Relaxed surfaces of GeSnTh2Te2 (P4/nmm)

Miller indices refer to the conventional cell with roughly a = 4.3 Å, c = 18.5 Å. A slab's termination, or an adsorbate's site, needn't be the most stable one. Unless it was free, the lattice is the bulk crystal's, which may come from another functional.

A (001) slab (2 Ge, 2 Sn, 4 Te and 4 Th atoms), relaxed in r2SCAN with the first 4 atoms held:
12
Lattice="4.2949 0 0 0 4.2949 0 0 0 32.0026" pbc="T T F"
Th 3.221 3.221 13.517
Te 1.074 1.074 14.635
Te 3.221 3.221 16.978
Th 1.074 1.074 18.022
Te 3.221 3.221 7.736
Th 1.074 1.074 8.949
Ge 3.221 1.074 11.24
Ge 1.074 3.221 11.24
Sn 3.221 1.074 20.598
Sn 1.074 3.221 20.598
Th 3.221 3.221 23.136
Te 1.074 1.074 24.286
